Relaxed surfaces of In5SnAs3Te (P1)

Miller indices refer to the conventional cell with roughly a = 6.4 Å, b = 7.8 Å, c = 7.8 Å, alpha = 80.2°, beta = 65.9°, gamma = 65.9°. A slab's termination, or an adsorbate's site, needn't be the most stable one. Unless it was free, the lattice is the bulk crystal's, which may come from another functional.

A (22-1) slab (15 As, 25 In, 5 Sn and 5 Te atoms), relaxed in r2SCAN+rVV10 with the first 10 atoms held:
50
Lattice="7.7059 0 0 -2.6868 18.1367 0 0 0 23.5047" pbc="T T F"
In 4.951 7.252 11.605
Sn -0.041 2.678 11.795
In 2.575 3.565 11.756
As 2.528 6.223 11.833
As 5.018 9.884 11.773
As -0.171 13.56 11.758
Te 2.362 17.121 11.761
In -2.568 18.069 11.787
In -0.256 10.906 11.889
In 2.395 14.195 11.9
Sn 2.178 6.571 6.781
As -0.289 13.759 7.122
Te -0.164 2.616 7.191
As 4.948 9.95 7.174
As 2.206 17.258 7.156
In 2.353 3.961 7.799
In 4.717 7.406 7.806
In -0.6 11.26 7.764
In 2.03 14.7 7.863
In 4.505 18.075 8.028
In 3.718 0.036 9.332
In 1.289 6.879 9.516
Te 1.162 9.849 9.549
In 3.932 10.762 9.484
In -1.318 14.429 9.489
As 3.802 2.665 9.556
In 6.261 3.636 9.62
As 6.352 6.302 9.574
Sn 3.784 13.512 9.602
As -1.375 17.093 9.606
As 3.833 2.584 13.913
In -1.508 14.495 13.862
Te 6.269 6.206 14.024
Sn 1.254 9.838 13.957
In 3.834 10.818 14.025
As -1.409 17.132 13.968
In 1.338 7.083 14.056
As 3.756 13.488 14.069
In 6.391 3.268 14.189
In 1.092 18.064 14.3
In 2.158 3.692 15.573
In 7.318 0.126 15.733
In 4.434 7.546 15.791
In -0.578 10.758 15.76
In 2.256 14.822 15.765
Te -0.323 13.56 16.303
As -0.082 2.674 16.447
As 2.282 6.196 16.374
As 4.734 10.052 16.443
Sn 2.18 17.394 16.88

A (22-1) slab (15 As, 25 In, 5 Sn and 5 Te atoms), relaxed in r2SCAN+rVV10 with the first 20 atoms held:
50
Lattice="7.7059 0 0 -2.6868 18.1367 0 0 0 25.4168" pbc="T T F"
In -1.521 14.493 11.31
As 3.75 2.665 11.463
Te 6.284 6.226 11.466
In 1.353 7.174 11.492
Sn 1.194 9.92 11.5
In 3.809 10.807 11.461
As 3.763 13.464 11.538
As -1.454 17.126 11.478
In 3.665 0.011 11.594
In 6.316 3.3 11.605
In 2.401 3.598 13.527
As 2.467 6.231 13.695
As 4.985 9.907 13.681
Te -0.188 13.468 13.684
In 2.587 14.416 13.709
Sn 2.428 17.161 13.718
In -2.662 18.048 13.678
As -0.022 2.569 13.756
In 4.9 7.253 13.812
In -0.155 10.542 13.822
In -0.557 5.961 8.329
Sn -0.369 2.899 8.902
As 4.763 10.223 9.024
As 2.26 6.3 9.078
As -0.38 13.638 9.087
Te 2.204 17.103 9.103
In 4.689 7.589 9.162
In 2.154 3.769 9.725
In -0.589 11.062 9.744
In 7.365 0.226 9.765
In 1.93 14.402 9.955
Te 3.874 2.451 15.771
In 3.728 10.738 15.849
As -1.422 17.078 15.837
As 1.271 9.769 15.949
As 3.745 13.42 15.892
In 6.555 3.637 16.006
In 1.282 7.053 16.093
In 1.15 17.706 16.109
In -1.491 14.415 16.245
Sn 5.878 6.458 16.31
In 7.356 0.191 17.484
In 2.182 3.946 17.539
In -0.269 11.118 17.591
In 2.11 14.628 17.65
As 3.346 6.28 17.725
Te 5.248 9.314 17.798
As -0.036 2.706 18.247
As 2.448 17.199 18.343
Sn -0.344 13.685 18.769

A (010) slab (12 As, 20 In, 4 Sn and 4 Te atoms), relaxed in r2SCAN+rVV10 with the first 16 atoms held:
40
Lattice="6.2864 0 0 0.0034 13.9988 0 0 0 28.4263" pbc="T T F"
In 3.274 5.554 11.965
In 0.133 12.554 11.965
Te 4.796 0.844 12.746
Te 1.655 7.843 12.746
In 0.295 3.02 13.56
In 3.44 10.019 13.56
Sn 4.757 4.98 14.213
Sn 1.616 11.98 14.213
In 3.138 0.111 15.051
In 6.283 7.11 15.051
As 1.682 2.23 15.677
As 4.827 9.229 15.677
In 3.153 4.335 16.367
In 0.012 11.334 16.367
As 1.647 6.45 17.007
As 4.792 13.45 17.007
Sn 5.463 11.07 7.248
As 4.746 2.166 8.387
In 5.892 13.713 8.43
As 1.213 9.419 8.475
In 1.847 6.657 8.551
In 3.206 11.149 9.152
In 5.98 4.198 9.574
As 4.524 6.458 9.802
As 1.755 13.339 9.976
In 3.119 1.565 10.374
In 6.077 8.57 10.534
As 1.621 3.569 11.331
As 4.682 10.62 11.379
In 3.068 8.609 17.534
In 6.268 1.576 17.586
As 4.924 3.691 18.349
In 2.822 12.724 18.537
As 1.448 10.513 18.552
In 0.266 5.691 19.14
Te 1.568 0.881 19.934
In 2.962 3.423 20.043
Te 4.316 7.515 19.954
In 0.814 8.904 20.974
Sn 2.229 5.865 21.364

A (110) slab (9 As, 15 In, 3 Sn and 3 Te atoms), relaxed in r2SCAN+rVV10 with the first 13 atoms held:
30
Lattice="7.6735 0 0 -1.2396 7.6055 0 0 0 29.2814" pbc="T T F"
Te 0.159 5.142 11.491
As 3.928 3.189 12.531
In 2.875 5.618 12.48
In 6.408 3.507 13.433
As 0.124 1.27 13.621
In 2.668 1.616 14.231
As 2.723 6.978 14.751
In 5.246 7.437 15.455
Sn 6.493 4.99 15.752
In 1.387 5.57 16.548
Te 2.735 2.978 16.801
As 6.505 1.025 17.841
In 5.452 3.454 17.79
As 1.361 5.126 7.039
As 5.129 3.153 7.957
In 0.817 7.278 8.225
In 3.685 5.247 8.376
In -0.156 3.809 8.848
As 1.395 1.704 9.589
In 4.021 2.1 10.138
Sn 3.909 7.15 10.367
In 0.026 0.11 11.296
As 1.481 6.715 18.931
In 1.251 1.385 18.953
In 4.027 7.111 19.624
As 5.332 4.838 20.041
In 0.342 4.726 20.328
In 3.856 2.944 21.202
Sn 1.057 2.343 21.669
Te 5.666 0.936 21.992
